Relaxed point defects in SbNbO4 (Pnna)

Each is one defect in a periodic cell, named by the atoms that it adds and removes. Nearby atoms may have rearranged, and its site needn't be the most stable one. Unless it was free, the lattice is the bulk crystal's, which may come from another functional.

O in place of one Sb atom (Nb16O65Sb15, charge -5), loosely relaxed in r2SCAN:
96
Lattice="11.1695 0 0 5.5848 0 -9.988 0 11.8891 0" pbc="T T T"
O 10.556 3.619 -9.854
O 16.072 3.626 -9.829
O 12.072 8.224 -9.821
O 9.087 1.194 -9.653
O 6.54 8.349 -9.703
O 14.498 1.093 -9.531
O 10.747 10.752 -9.538
Sb 12.716 0.091 -9.024
Nb 9.148 2.893 -8.759
Nb 10.431 8.943 -8.765
Nb 14.706 3.096 -8.678
Nb 5.004 9.44 -8.668
Sb 12.467 5.99 -8.488
Sb 6.761 6.136 -8.502
O 8.837 4.789 -7.984
O 14.325 4.828 -7.891
O 10.676 7.017 -7.919
O 5.034 7.123 -7.912
O 5.486 11.273 -7.935
O 12.996 2.319 -7.705
O 7.469 2.386 -7.668
O 14.601 9.594 -7.635
O 9.102 9.415 -7.54
O 11.873 9.476 -7.37
O 4.63 2.247 -7.305
O 10.237 2.271 -7.31
O 5.997 4.819 -7.173
O 6.337 9.172 -7.198
O 11.589 4.796 -7.11
O 13.426 7.069 -7.095
O 7.888 6.973 -7.046
Sb 9.668 5.865 -6.572
Sb 4.507 0.148 -6.453
Nb 6.36 3.1 -6.357
Sb 4.023 6.285 -6.42
Nb 11.924 2.996 -6.273
Nb 7.739 8.83 -6.087
Nb 13.234 9.032 -6.14
Sb 9.889 0.036 -5.969
O 6.142 1.085 -5.566
O 11.692 1.104 -5.381
O 8.03 10.712 -5.389
O 3.852 8.186 -5.348
O 13.434 10.7 -5.255
O 9.434 8.146 -5.154
O 13.264 3.57 -5.129
O 7.651 3.667 -5.143
O 10.432 3.563 -4.97
O 4.892 3.54 -4.896
O 12.16 8.196 -4.813
O 5.3 10.703 -4.763
O 6.665 8.11 -4.673
O 8.861 1.123 -4.629
O 10.704 10.747 -4.568
O 3.26 1.152 -4.419
Sb 6.997 11.877 -4.115
Sb 12.755 0.15 -3.938
Nb 9.073 3.021 -3.756
Nb 10.463 8.968 -3.751
Nb 3.566 2.964 -3.718
Nb 4.953 9.031 -3.737
Sb 6.821 6.037 -3.483
Sb 12.447 5.968 -3.406
O 8.79 4.854 -2.968
O 3.147 4.812 -2.882
O 5.026 7.027 -2.933
O 7.375 2.389 -2.752
O 10.672 7.059 -2.845
O 1.763 2.391 -2.726
O 3.466 9.409 -2.724
O 9.057 9.468 -2.635
O 11.925 9.465 -2.466
O 10.167 2.491 -2.362
O 6.256 9.495 -2.427
O 4.624 2.363 -2.273
O 5.977 4.836 -2.056
O 7.84 7.045 -2.075
O 11.506 4.843 -2.018
O 2.265 7.035 -2.019
Sb 9.686 5.913 -1.527
Sb 4.048 5.99 -1.503
Nb 6.321 3.014 -1.258
Nb 0.773 2.918 -1.198
Sb 9.878 0.191 -1.105
Nb 7.787 8.889 -1.069
Nb 2.04 9.033 -1.146
Sb 4.232 11.854 -0.967
O 0.372 1.176 -0.569
O 2.558 10.722 -0.553
O 6.19 1.133 -0.438
O 7.865 10.76 -0.44
O 10.642 10.505 -0.27
O 7.759 3.546 -0.15
O 3.746 8.251 -0.185
O 2.145 3.597 -0.131
O 9.262 8.313 -0.075

O in place of one Sb atom (Nb16O65Sb15, charge +2, atomic moments summing to 0.9 μB), loosely relaxed in r2SCAN:
96
Lattice="11.1695 0 0 5.5848 0 -9.988 0 11.8891 0" pbc="T T T"
O 10.457 3.52 -9.882
O 7.626 3.654 -9.908
O 6.608 8.787 -9.854
O 16.104 3.404 -9.81
O 12.146 8.268 -9.798
O 14.343 1.225 -9.641
O 10.761 10.815 -9.595
O 6.059 11.7 -9.635
O 16.082 10.98 -9.537
O 8.864 1.213 -9.386
Sb 12.746 11.852 -8.93
Nb 16.013 8.834 -8.791
Nb 10.407 8.958 -8.815
Nb 9.153 2.992 -8.613
Nb 14.719 3.044 -8.613
Sb 12.41 5.958 -8.486
Sb 7.036 5.808 -8.444
O 14.37 4.857 -7.957
O 5.023 7.063 -7.969
O 8.795 4.874 -7.87
O 10.643 7.079 -7.904
O 14.618 9.546 -7.77
O 9.052 9.475 -7.653
O 13.048 2.303 -7.593
O 7.508 2.399 -7.454
O 11.855 9.532 -7.397
O 6.186 9.506 -7.324
O 4.586 2.383 -7.151
O 10.252 2.386 -7.173
O 7.883 7.063 -7.084
O 13.433 7.061 -7.142
O 6.076 4.8 -7.015
O 11.689 4.806 -7.008
Sb 4.003 6.133 -6.494
Sb 9.627 6.202 -6.401
Nb 7.602 8.995 -6.279
Nb 13.2 8.963 -6.252
Nb 6.298 2.987 -6.229
Nb 11.967 3.029 -6.236
Sb 4.305 0.034 -5.98
Sb 9.91 0.134 -5.994
O 3.894 8.146 -5.488
O 6.084 1.058 -5.405
O 11.697 1.1 -5.39
O 8.027 10.732 -5.424
O 13.61 10.705 -5.411
O 9.452 8.177 -5.314
O 7.6 3.496 -4.854
O 13.329 3.451 -4.946
O 10.544 3.572 -4.752
O 6.68 8.146 -4.819
O 12.201 8.186 -4.828
O 5.248 10.68 -4.668
O 10.781 10.737 -4.663
O 4.939 3.421 -4.593
O 3.305 1.023 -4.522
O 8.91 1.104 -4.529
Sb 7.081 11.85 -4.057
Nb 4.905 8.839 -3.961
Sb 12.69 11.88 -4
Nb 10.392 8.999 -3.841
Nb 9.111 3.082 -3.73
Nb 3.484 2.917 -3.611
Sb 6.862 5.923 -3.521
Sb 12.391 6.134 -3.467
O 5.055 6.904 -3.052
O 3.431 9.198 -2.964
O 10.638 7.063 -2.912
O 8.8 4.793 -2.827
O 3.211 4.634 -2.674
O 8.996 9.463 -2.733
O 1.842 2.187 -2.465
O 11.897 9.519 -2.52
O 6.202 9.404 -2.436
O 7.676 2.056 -2.304
O 10.248 2.286 -2.192
O 6.009 4.634 -2.166
O 4.579 1.729 -2.113
O 11.62 4.839 -2.054
O 7.807 7.01 -2.074
O 2.256 7.065 -2.011
Sb 9.361 0.615 -1.468
Sb 4.034 6.036 -1.525
Sb 9.556 6.129 -1.448
Nb 2.153 9.176 -1.344
Nb 6.398 3.023 -1.173
Nb 0.804 3.172 -1.242
Nb 7.569 8.996 -1.238
O 2.875 11.038 -1.234
Sb 4.299 0.339 -0.71
O 11.427 0.812 -0.549
O 7.832 10.766 -0.468
O 9.401 8.251 -0.33
O 3.778 8.394 -0.298
O 6.093 1.121 -0.218
O 7.641 3.668 -0.004

O in place of one Sb atom (Nb16O65Sb15, charge +4, atomic moments summing to 0.8 μB), loosely relaxed in r2SCAN:
96
Lattice="11.1695 0 0 5.5848 0 -9.988 0 11.8891 0" pbc="T T T"
O 12.112 8.43 -9.813
O 8.701 9.726 -9.811
O 14.477 1.103 -9.616
O 16.229 10.638 -9.579
O 9.153 1.278 -9.52
O 6.678 7.56 -9.522
O 10.896 10.838 -9.421
Sb 12.641 0.124 -8.866
Nb 8.927 3.026 -8.864
Nb 10.289 8.939 -8.815
Nb 16.009 8.934 -8.765
Nb 14.728 3.027 -8.73
Sb 12.487 6.044 -8.501
O 8.475 5.16 -8.232
Sb 6.803 6.241 -8.096
O 14.341 4.847 -7.953
O 10.694 7.096 -7.877
O 12.994 2.296 -7.701
O 7.41 2.581 -7.741
O 5.004 7.049 -7.729
O 14.647 9.437 -7.646
O 10.179 2.847 -7.478
O 6.336 9.412 -7.358
O 11.813 9.467 -7.425
O 4.595 2.361 -7.301
O 9.228 9.303 -7.286
O 5.894 4.84 -7.097
O 11.612 4.905 -7.106
O 13.414 7.069 -7.021
O 7.869 7.097 -6.751
Sb 9.707 5.871 -6.658
Sb 3.925 5.937 -6.417
Nb 6.317 2.999 -6.255
Nb 11.963 3.04 -6.302
Nb 13.16 9.015 -6.263
Sb 4.344 0.023 -6.085
Nb 7.631 9.046 -6.098
Sb 9.825 0.06 -5.911
O 13.596 10.831 -5.587
O 6.108 1.131 -5.456
O 11.663 1.176 -5.474
O 7.957 10.841 -5.339
O 13.3 3.694 -5.178
O 3.71 8.29 -5.172
O 7.713 3.547 -5.123
O 4.924 3.596 -4.856
O 10.518 3.547 -4.82
O 3.342 1.151 -4.731
O 6.505 8.226 -4.708
O 12.13 8.508 -4.68
O 8.814 1.162 -4.557
O 9.2 8.486 -4.603
O 5.136 10.775 -4.573
O 10.789 10.841 -4.547
Sb 12.759 0.148 -4.108
Sb 7.065 0.151 -3.975
Nb 4.815 8.959 -3.836
Nb 3.565 2.96 -3.74
Nb 9.118 3.085 -3.721
Sb 6.84 6.152 -3.553
Nb 10.591 9.087 -3.606
Sb 12.49 5.958 -3.469
O 1.734 2.224 -2.947
O 8.764 4.847 -2.9
O 5.06 7.042 -2.888
O 3.222 4.725 -2.847
O 10.775 7.082 -2.843
O 7.303 2.484 -2.672
O 3.485 9.27 -2.495
O 6.374 9.571 -2.422
O 10.036 2.011 -2.301
O 4.562 2.291 -2.273
O 11.488 4.688 -2.299
O 9.393 10.259 -2.258
O 7.948 7.207 -2.177
O 5.995 4.986 -2.021
O 2.333 6.728 -1.89
O 11.953 9.323 -1.912
Nb 11.781 2.952 -1.548
Sb 4.203 5.826 -1.501
Sb 9.625 6.089 -1.532
Nb 6.277 3.077 -1.28
Nb 7.615 8.993 -1.196
Nb 2.279 8.602 -1.112
O 11.66 0.692 -1.023
Sb 9.69 11.687 -0.887
Sb 4.381 0.088 -0.839
O 1.491 11.852 -0.608
O 7.93 10.859 -0.359
O 6.089 1.195 -0.345
O 1.919 3.377 -0.339
O 4.043 7.398 -0.269
O 4.487 4.27 -0.211
O 9.401 8.218 -0.24
O 10.427 3.401 -0.026
O 7.53 3.583 -0.014

O in place of one Sb atom (Nb16O65Sb15, charge -2, atomic moments summing to 0.8 μB), loosely relaxed in r2SCAN:
96
Lattice="11.1695 0 0 5.5848 0 -9.988 0 11.8891 0" pbc="T T T"
O 10.588 3.614 -9.846
O 16.14 3.557 -9.759
O 6.479 8.102 -9.733
O 12.126 8.244 -9.726
O 7.657 10.522 -9.669
O 9.171 1.212 -9.629
O 16.197 10.664 -9.65
O 14.53 1.103 -9.514
O 10.766 10.817 -9.539
Sb 12.792 0.089 -8.959
Nb 9.168 2.93 -8.754
Nb 15.954 8.987 -8.832
Nb 10.417 9.055 -8.785
Nb 14.762 3.047 -8.637
Sb 6.755 6.032 -8.491
Sb 12.368 6.086 -8.484
O 8.787 4.836 -7.985
O 14.336 4.813 -7.88
O 5.008 7.034 -7.872
O 10.625 7.075 -7.913
O 12.957 2.33 -7.732
O 7.436 2.405 -7.682
O 14.608 9.502 -7.617
O 9.083 9.468 -7.544
O 6.207 9.468 -7.329
O 11.839 9.517 -7.332
O 4.566 2.323 -7.168
O 10.202 2.349 -7.239
O 11.559 4.848 -7.062
O 7.809 7.068 -7.101
O 13.395 7.066 -7.061
O 5.935 4.828 -7.027
Sb 9.575 5.97 -6.57
Sb 3.996 6.035 -6.475
Nb 6.375 3.039 -6.31
Nb 11.932 3.059 -6.294
Nb 7.58 8.979 -6.214
Nb 13.207 8.999 -6.174
Sb 4.381 0.087 -5.972
Sb 9.921 0.068 -5.977
O 6.123 1.123 -5.383
O 11.707 1.125 -5.393
O 7.993 10.784 -5.415
O 13.586 10.79 -5.403
O 3.811 8.237 -5.278
O 9.335 8.248 -5.161
O 13.323 3.534 -5.119
O 7.688 3.618 -5.116
O 10.512 3.583 -4.855
O 4.926 3.554 -4.761
O 6.587 8.252 -4.743
O 12.16 8.325 -4.727
O 3.35 1.11 -4.556
O 8.899 1.139 -4.597
O 5.193 10.771 -4.552
O 10.743 10.777 -4.544
Sb 7.166 0.1 -4.001
Sb 12.743 0.129 -3.995
Nb 4.797 8.964 -3.803
Nb 10.378 8.97 -3.791
Nb 3.558 3.029 -3.661
Nb 9.129 3.069 -3.708
Sb 6.826 6.053 -3.522
Sb 12.361 5.962 -3.378
O 8.725 4.858 -2.937
O 5.012 7.033 -2.948
O 10.616 7.05 -2.872
O 1.776 2.271 -2.766
O 7.347 2.34 -2.761
O 3.157 4.789 -2.826
O 3.374 9.345 -2.702
O 9.022 9.486 -2.596
O 10.117 2.4 -2.271
O 11.779 9.449 -2.26
O 6.192 9.455 -2.334
O 4.595 2.236 -2.198
O 5.961 4.843 -2.106
O 7.802 7.052 -2.082
O 11.481 4.793 -2.033
O 2.219 7.018 -1.973
Sb 4.045 6.027 -1.489
Sb 9.587 5.995 -1.485
Nb 6.402 3.11 -1.275
Nb 0.792 2.905 -1.223
Nb 7.592 8.982 -1.183
Nb 1.988 8.942 -1.139
Sb 10.007 0.128 -0.98
Sb 4.529 0.269 -1.038
O 2.382 11.023 -0.914
O 0.452 1.17 -0.498
O 6.266 1.146 -0.421
O 7.894 10.739 -0.389
O 2.189 3.567 -0.186
O 7.813 3.571 -0.182
O 9.275 8.173 -0.197
O 3.766 8.337 -0.215

O in place of one Sb atom (Nb16O65Sb15, charge -4, atomic moments summing to 0.8 μB), loosely relaxed in r2SCAN:
96
Lattice="11.1695 0 0 5.5848 0 -9.988 0 11.8891 0" pbc="T T T"
O 10.579 3.577 -9.836
O 16.138 3.559 -9.769
O 12.122 8.247 -9.794
O 6.538 8.279 -9.69
O 14.522 1.117 -9.568
O 9.116 1.16 -9.598
O 10.789 10.728 -9.556
Sb 12.766 0.098 -9.039
Nb 9.152 2.882 -8.756
Nb 10.416 8.935 -8.79
Nb 14.734 3.066 -8.671
Nb 4.921 9.354 -8.662
Sb 12.47 5.98 -8.478
Sb 6.731 6.149 -8.53
O 8.812 4.784 -8.007
O 10.662 7.004 -7.956
O 14.343 4.812 -7.876
O 5.011 7.125 -7.906
O 5.033 11.3 -7.8
O 12.983 2.297 -7.721
O 7.427 2.397 -7.699
O 14.468 9.375 -7.729
O 9.072 9.43 -7.607
O 10.202 2.275 -7.262
O 6.326 9.28 -7.273
O 11.801 9.438 -7.313
O 4.57 2.21 -7.197
O 5.973 4.838 -7.146
O 11.563 4.782 -7.131
O 7.864 7.005 -7.09
O 13.375 7.004 -7.009
Sb 9.633 5.876 -6.609
Nb 6.358 3.112 -6.364
Sb 4.022 6.232 -6.417
Nb 11.935 3.005 -6.29
Nb 13.216 9 -6.168
Sb 4.456 0.22 -6.149
Nb 7.716 8.872 -6.127
Sb 9.921 0.058 -5.993
O 6.156 1.118 -5.48
O 11.715 1.11 -5.395
O 8.033 10.737 -5.408
O 13.568 10.771 -5.419
O 3.863 8.208 -5.332
O 7.667 3.645 -5.153
O 9.429 8.208 -5.195
O 13.283 3.569 -5.148
O 4.903 3.576 -4.874
O 10.463 3.565 -4.936
O 6.636 8.167 -4.74
O 12.2 8.234 -4.746
O 5.254 10.774 -4.704
O 8.893 1.119 -4.62
O 10.778 10.765 -4.59
O 3.337 1.152 -4.534
Sb 7.093 0.021 -4.064
Sb 12.799 0.12 -4.012
Nb 10.454 8.99 -3.77
Nb 3.578 3.049 -3.69
Nb 9.095 3.039 -3.748
Nb 4.918 9.022 -3.744
Sb 6.819 6.009 -3.466
Sb 12.409 5.995 -3.418
O 8.772 4.86 -2.97
O 3.154 4.833 -2.886
O 5.023 7.039 -2.923
O 10.651 7.068 -2.865
O 1.791 2.327 -2.785
O 7.383 2.367 -2.755
O 3.442 9.415 -2.726
O 9.054 9.509 -2.669
O 6.265 9.47 -2.431
O 11.886 9.491 -2.419
O 4.627 2.372 -2.288
O 10.158 2.479 -2.333
O 7.849 7.05 -2.088
O 6.003 4.83 -2.042
O 11.504 4.837 -2.029
O 2.246 7.042 -2.023
Sb 9.663 5.946 -1.521
Sb 4.02 6.048 -1.48
Nb 0.802 2.908 -1.246
Nb 6.349 3.007 -1.25
Sb 9.945 0.164 -1.086
Nb 7.773 8.906 -1.097
Nb 2.005 9.027 -1.129
Sb 4.231 11.837 -0.945
O 0.436 1.167 -0.59
O 2.579 10.687 -0.507
O 6.216 1.12 -0.448
O 7.935 10.758 -0.445
O 2.194 3.557 -0.195
O 3.769 8.21 -0.235
O 9.321 8.29 -0.181
O 7.789 3.544 -0.142
O 10.748 10.537 -0.139

Nb in place of one O atom (Nb17O63Sb16, charge +1), loosely relaxed in r2SCAN:
96
Lattice="11.1695 0 0 5.5848 0 -9.988 0 11.8891 0" pbc="T T T"
O 7.605 3.366 -9.846
O 10.581 3.638 -9.795
O 16.102 3.655 -9.808
O 6.594 8.351 -9.782
O 12.159 8.262 -9.709
O 16.377 10.738 -9.653
O 14.492 1.18 -9.602
O 10.707 10.751 -9.591
O 8.908 1.098 -9.525
Sb 7.057 11.784 -9.191
Sb 12.781 0.241 -8.923
Nb 10.382 9.001 -8.831
Nb 15.959 8.956 -8.764
Nb 9.252 3.009 -8.746
Nb 14.663 3.217 -8.733
Sb 6.853 5.943 -8.451
Sb 12.343 6.094 -8.523
O 12.895 2.362 -7.858
O 8.722 4.728 -7.873
O 14.32 4.917 -7.942
O 10.582 7.043 -7.922
O 5.081 7.08 -7.852
O 14.57 9.499 -7.676
O 8.975 9.456 -7.637
O 11.762 9.494 -7.318
O 6.158 9.604 -7.262
O 10.132 2.272 -7.199
O 4.464 2.383 -7.239
O 6.041 4.678 -7.126
O 11.559 4.826 -7.106
O 7.835 6.998 -7.052
O 13.372 7.085 -7.087
O 7.143 1.511 -6.941
Sb 3.855 0.475 -6.511
Sb 9.591 6.024 -6.485
Sb 3.937 6.223 -6.42
Nb 11.976 3.088 -6.322
Nb 6.501 11.638 -6.26
Nb 7.68 8.977 -6.171
Nb 13.134 9.003 -6.176
Nb 6.294 3.073 -6.107
Sb 10.033 0.188 -5.984
O 11.781 1.105 -5.458
O 3.778 8.136 -5.334
O 13.572 10.705 -5.344
O 13.407 3.531 -5.241
O 9.401 8.172 -5.229
O 8.043 10.639 -5.158
O 7.816 3.536 -5.138
O 10.648 3.586 -4.82
O 12.143 8.213 -4.759
O 5.335 10.61 -4.815
O 5.039 3.324 -4.714
O 6.615 8.108 -4.734
O 3.275 1.128 -4.568
O 10.828 10.769 -4.584
O 9.106 1.144 -4.466
Sb 12.738 0.014 -3.987
Nb 4.835 9.059 -3.909
Nb 10.392 8.997 -3.801
Sb 7.381 0.305 -3.655
Nb 9.246 3.157 -3.687
Nb 3.475 2.944 -3.62
Sb 6.788 6.205 -3.593
Sb 12.36 6.025 -3.49
O 3.202 4.819 -3.003
O 5.039 7.067 -2.985
O 8.875 4.858 -2.902
O 10.641 7.077 -2.868
O 7.429 2.321 -2.765
O 3.474 9.535 -2.738
O 1.825 2.364 -2.643
O 9.056 9.465 -2.593
O 11.857 9.487 -2.422
O 6.22 9.458 -2.344
O 4.574 2.365 -2.174
O 10.195 2.378 -2.192
O 2.279 7.064 -2.153
O 5.947 4.842 -2.118
O 7.812 7.094 -2.087
O 11.699 4.834 -1.989
Sb 4.063 5.998 -1.601
Sb 9.548 6.153 -1.451
Nb 6.366 3.094 -1.363
Nb 2.044 8.918 -1.274
Nb 0.712 3.056 -1.229
Nb 7.579 9.039 -1.176
Sb 4.386 0.12 -0.982
Sb 9.832 0.077 -1.036
O 2.433 10.776 -0.575
O 0.489 1.087 -0.44
O 6.135 1.187 -0.425
O 8.014 10.79 -0.366
O 3.792 8.259 -0.27
O 7.739 3.645 -0.218
O 9.353 8.195 -0.218

Nb in place of one O atom (Nb17O63Sb16, charge +3), loosely relaxed in r2SCAN:
96
Lattice="11.1695 0 0 5.5848 0 -9.988 0 11.8891 0" pbc="T T T"
O 7.649 3.382 -9.951
O 10.698 3.622 -9.894
O 16.107 3.607 -9.863
O 8.997 1.137 -9.655
O 12.195 8.195 -9.712
O 10.736 10.698 -9.706
O 14.495 1.154 -9.625
O 6.641 8.376 -9.617
O 16.437 10.793 -9.502
Sb 7.139 11.877 -9.148
Sb 12.751 0.209 -8.999
Nb 9.337 3.019 -8.881
Nb 14.66 3.195 -8.752
Nb 10.39 9.005 -8.835
Nb 15.99 8.973 -8.729
Sb 12.364 6.161 -8.631
Sb 6.874 5.999 -8.503
O 8.761 4.741 -7.991
O 14.372 4.921 -8.006
O 10.611 7.033 -7.984
O 12.87 2.412 -7.931
O 5.134 7.136 -7.792
O 8.977 9.443 -7.726
O 14.664 9.555 -7.551
O 11.77 9.49 -7.367
O 10.08 2.292 -7.293
O 4.439 2.363 -7.245
O 6.046 4.687 -7.248
O 11.514 4.832 -7.181
O 7.857 6.995 -7.066
O 13.388 7.11 -7.144
O 6.334 9.842 -7.081
Sb 14.822 0.45 -6.614
Sb 9.725 5.855 -6.593
Sb 3.919 6.195 -6.468
O 6.742 1.324 -6.393
Nb 11.959 3.062 -6.366
Nb 13.144 9.02 -6.204
Nb 6.219 3.184 -6.092
Nb 7.817 8.778 -6.12
Sb 10.006 0.089 -6.049
Nb 6.209 11.413 -5.855
O 11.747 1.142 -5.497
O 8.17 10.704 -5.358
O 13.506 10.777 -5.425
O 13.366 3.591 -5.307
O 3.736 8.117 -5.263
O 7.79 3.642 -5.19
O 9.407 8.26 -5.174
O 10.594 3.65 -4.918
O 4.991 3.516 -4.763
O 6.575 8.25 -4.779
O 12.163 8.279 -4.756
O 3.24 1.202 -4.7
O 9.093 1.174 -4.611
O 5.042 10.685 -4.56
O 10.817 10.812 -4.533
Sb 12.715 0.084 -4.028
Nb 9.239 3.119 -3.775
Nb 4.762 8.908 -3.808
Nb 10.499 9.035 -3.693
Nb 3.416 2.968 -3.64
Sb 7.704 0.12 -3.524
Sb 12.384 6.023 -3.495
Sb 6.866 6.07 -3.496
O 3.159 4.825 -2.993
O 7.443 2.206 -2.887
O 8.798 4.837 -2.922
O 5.064 7.035 -2.929
O 10.645 7.062 -2.9
O 1.794 2.366 -2.733
O 3.435 9.439 -2.657
O 9.066 9.437 -2.574
O 4.583 2.355 -2.3
O 10.2 2.366 -2.306
O 6.23 9.465 -2.332
O 11.854 9.469 -2.313
O 5.99 4.779 -2.189
O 11.605 4.817 -2.053
O 2.237 7.024 -2.063
O 7.852 7.058 -2.028
Sb 4.026 5.995 -1.557
Sb 9.627 6.038 -1.5
Nb 6.433 3.013 -1.447
Nb 0.695 3.03 -1.243
Nb 7.588 9 -1.183
Sb 4.396 0.069 -1.088
Nb 2.077 8.899 -1.141
Sb 9.89 0.015 -0.985
O 6.166 1.126 -0.591
O 0.538 1.097 -0.488
O 2.445 10.754 -0.51
O 7.81 3.575 -0.33
O 3.803 8.17 -0.292
O 8.057 10.745 -0.345
O 9.392 8.28 -0.122

Nb in place of one O atom (Nb17O63Sb16, charge +5), loosely relaxed in r2SCAN:
96
Lattice="11.1695 0 0 5.5848 0 -9.988 0 11.8891 0" pbc="T T T"
O 9.058 8.362 -9.859
O 7.494 3.756 -9.847
O 8.854 1.216 -9.671
O 12.135 8.3 -9.704
O 14.386 1.115 -9.56
O 10.761 10.78 -9.591
O 16.425 10.776 -9.556
Sb 7.072 0.111 -9.001
Sb 12.595 11.791 -8.966
Nb 9.168 3.022 -8.77
Nb 10.483 8.954 -8.71
Nb 14.661 2.884 -8.584
Nb 4.848 9.04 -8.582
Sb 7.056 5.891 -8.477
Sb 12.425 6.06 -8.421
O 14.422 4.845 -8.01
O 8.808 4.886 -7.928
O 5.146 7.155 -7.862
O 10.695 7.125 -7.795
O 6.529 9.453 -7.684
O 7.549 2.311 -7.587
O 13.03 2.464 -7.637
O 14.65 9.673 -7.6
O 4.747 2.314 -7.405
O 10.309 2.418 -7.431
O 9.289 9.649 -7.376
O 11.938 9.663 -7.419
O 6.039 4.798 -7.176
O 7.94 7.065 -7.081
O 13.482 7.123 -7.094
O 11.585 4.887 -6.999
Sb 4.153 5.969 -6.591
Sb 9.723 5.956 -6.427
Nb 7.751 8.924 -6.295
Nb 6.433 2.986 -6.244
Nb 11.854 3.037 -6.184
Nb 13.17 8.96 -6.188
Sb 9.798 11.831 -5.991
Sb 4.268 0.008 -5.942
O 6.072 1.151 -5.351
O 11.664 1.163 -5.399
O 7.971 10.777 -5.441
O 13.598 10.799 -5.401
O 3.779 8.315 -5.294
O 9.304 8.217 -5.14
O 4.811 3.609 -5.021
O 7.621 3.673 -5.006
O 10.356 3.664 -5.005
O 13.146 3.64 -4.919
O 6.567 8.362 -4.893
O 12.127 8.435 -4.766
O 8.845 1.105 -4.604
O 3.254 1.154 -4.606
O 5.179 10.76 -4.546
O 10.758 10.765 -4.541
Sb 7.05 0.005 -4.007
Sb 12.614 0.045 -4.048
Nb 4.907 8.837 -3.921
Nb 3.593 2.966 -3.801
Nb 10.352 8.917 -3.766
Nb 9.157 2.901 -3.746
Sb 12.64 5.747 -3.538
Sb 7.048 5.943 -3.493
O 5.11 6.998 -3.064
O 10.649 7.057 -3.075
O 3.24 4.815 -2.898
O 8.696 4.658 -2.774
O 3.416 9.301 -2.702
O 7.501 2.24 -2.613
O 8.984 9.49 -2.572
O 1.98 2.402 -2.493
O 10.392 2.394 -2.467
O 4.74 2.28 -2.417
O 6.184 9.477 -2.309
O 5.965 4.745 -2.239
O 2.056 6.994 -1.971
O 11.642 9.142 -2.009
O 11.651 4.956 -1.937
O 7.701 6.972 -1.891
Sb 4.351 5.838 -1.571
Nb 6.312 2.875 -1.326
Nb 7.557 8.864 -1.299
Nb 0.804 3.009 -1.207
Nb 11.283 7.143 -1.226
Nb 2.257 9.074 -1.248
Sb 4.289 0.085 -1.01
Sb 9.121 5.129 -0.908
Sb 9.797 11.863 -0.908
O 2.374 10.887 -0.491
O 6.072 1.137 -0.367
O 0.435 1.22 -0.309
O 7.685 3.861 -0.262
O 8.037 10.66 -0.315
O 9.849 8.138 -0.24
O 10.207 3.611 -0.119
O 4.802 3.677 -0.073

Nb in place of one O atom (Nb17O63Sb16, charge +7), loosely relaxed in r2SCAN:
96
Lattice="11.1695 0 0 5.5848 0 -9.988 0 11.8891 0" pbc="T T T"
O 11.971 8.236 -9.925
O 6.479 8.198 -9.843
O 7.34 3.53 -9.711
O 12.928 3.595 -9.73
O 8.769 1.086 -9.585
O 14.344 1.178 -9.639
O 10.704 10.716 -9.64
O 16.303 10.803 -9.635
Sb 12.504 11.816 -9.093
Sb 7.011 0.04 -9.009
Nb 9.17 2.96 -8.755
Nb 14.618 3.022 -8.739
Sb 6.862 6.315 -8.692
Nb 10.325 8.925 -8.71
Nb 4.889 9.097 -8.702
Sb 12.512 5.996 -8.452
O 9.004 4.74 -8
O 5.066 2.415 -7.904
O 14.481 4.834 -7.924
O 5.124 7.171 -7.897
O 10.77 7.093 -7.847
O 10.646 2.373 -7.748
O 12.008 9.587 -7.551
O 6.447 9.65 -7.592
O 14.789 9.631 -7.466
O 7.816 2.219 -7.367
O 9.211 9.7 -7.403
O 13.432 2.276 -7.295
O 7.962 7.157 -7.251
O 6.185 5.019 -7.131
O 13.545 7.132 -7.117
O 11.69 4.828 -7.016
Nb 6.384 3.22 -6.737
Sb 9.776 5.888 -6.559
Sb 4.075 6.134 -6.519
Nb 11.927 2.915 -6.298
Nb 7.614 8.887 -6.282
Nb 13.222 9.036 -6.285
Sb 9.587 11.844 -5.978
Sb 4.004 0.337 -5.949
O 11.517 1.159 -5.404
O 5.022 2.402 -5.407
O 13.556 10.8 -5.358
O 10.269 3.577 -5.193
O 8.018 10.608 -5.23
O 9.187 8.147 -5.112
O 3.647 8.215 -5.079
O 6.303 8.464 -5.013
O 7.222 3.345 -4.872
O 13.168 3.621 -4.913
O 12.025 8.325 -4.943
O 10.672 10.725 -4.676
O 5.573 0.002 -4.635
O 8.584 1.197 -4.6
O 2.985 1.123 -4.455
Nb 6.387 1.706 -4.055
Sb 12.392 11.839 -4.015
Nb 10.435 8.802 -3.895
Nb 9.259 2.927 -3.781
Nb 3.215 2.943 -3.597
Nb 4.775 8.664 -3.649
Sb 12.572 6.004 -3.504
Sb 7.056 5.817 -3.435
Sb 7.604 10.964 -3.293
O 3.361 4.817 -2.963
O 10.724 7.016 -2.987
O 8.825 4.741 -2.94
O 4.999 2.276 -2.813
O 5.108 7.004 -2.826
O 8.993 9.635 -2.714
O 10.485 2.245 -2.617
O 6.388 9.563 -2.629
O 7.525 2.323 -2.492
O 3.568 9.563 -2.505
O 11.829 9.472 -2.436
O 2.085 2.38 -2.295
O 11.656 4.812 -2.121
O 2.355 7.045 -2.069
O 7.955 7.014 -2.097
O 6.067 4.794 -2.029
Sb 9.824 5.888 -1.542
Sb 4.147 5.86 -1.435
Nb 1.997 8.925 -1.28
Nb 6.25 2.983 -1.095
Nb 0.599 3.066 -1.064
Nb 7.713 8.743 -1.076
Sb 9.81 0.115 -0.984
Sb 4.094 11.813 -1.006
O 5.961 1.109 -0.463
O 7.871 10.714 -0.5
O 0.392 1.155 -0.416
O 4.481 3.494 -0.405
O 2.321 10.741 -0.404
O 10.081 3.678 -0.303
O 9.283 8.31 -0.114
O 3.597 8.25 -0.008
